Relaxed crystal structures

Hg2W2O7 (P2/c), relaxed in r2SCAN:
{"group": "P2/c", "cell": {"a": 6.129, "b": 3.86, "c": 14.559, "beta": 104.57}, "sites": [["Hg", "4g", 0.1474, 0.1637, 0.062], ["W", "4g", 0.3098, 0.4952, 0.8144], ["O", "2e", 0, 0.4529, 0.25], ["O", "4g", 0.294, 0.4667, 0.4307], ["O", "4g", 0.3087, 0.0325, 0.8006], ["O", "4g", 0.3687, 0.4595, 0.1686]]}

Nd2HgO4 (C2/m), relaxed in r2SCAN:
{"group": "C2/m", "cell": {"a": 13.905, "b": 3.819, "c": 10.279, "beta": 121.03}, "sites": [["Nd", "4i", 0.1198, 0, 0.4588], ["Nd", "4i", 0.3406, 0, 0.2007], ["Hg", "4i", 0.3852, 0, 0.8388], ["O", "4i", 0.0805, 0, 0.6541], ["O", "4i", 0.2706, 0, 0.3883], ["O", "4i", 0.2974, 0, 0.9417], ["O", "4i", 0.4632, 0, 0.7231]]}
